Relaxed crystal structures

Pb2OF2 (P42/mcm), relaxed in r2SCAN+rVV10:
{"group": "P4_2/mcm", "cell": {"a": 5.885, "c": 5.756}, "sites": [["Pb", "4i", 0.22, 0.22, 0], ["O", "2b", 0, 0, 0.25], ["F", "4e", 0, 0.5, 0.25]]}

Ge2OF2 (P-1), relaxed in r2SCAN+rVV10:
{"group": "P-1", "cell": {"a": 5.88, "b": 5.804, "c": 4.757, "alpha": 97.65, "beta": 98.37, "gamma": 83.36}, "sites": [["Ge", "2i", 0.2832, 0.2712, 0.5173], ["Ge", "2i", 0.8194, 0.1994, 0.9847], ["O", "2i", 0.1094, 0.1088, 0.2017], ["F", "2i", 1.0064, 0.339, 0.7083], ["F", "2i", 0.3504, 0.9962, 0.693]]}

B2OS2 (Cmcm), relaxed in r2SCAN+rVV10:
{"group": "Cmcm", "cell": {"a": 6.969, "b": 5.801, "c": 8.921}, "sites": [["B", "8f", 0, 0.0807, 0.1132], ["O", "4c", 0, 0.1834, 0.25], ["S", "8f", 0, 0.2281, 0.5685]]}

Ga2OF2 (C2/c), relaxed in r2SCAN+rVV10:
{"group": "C2/c", "cell": {"a": 9.635, "b": 4.546, "c": 9.611, "beta": 133.19}, "sites": [["Ga", "8f", 0.0595, 0.1556, 0.13], ["O", "4e", 0, 0.3194, 0.25], ["F", "8f", 0.3041, -0.0214, 0.3568]]}
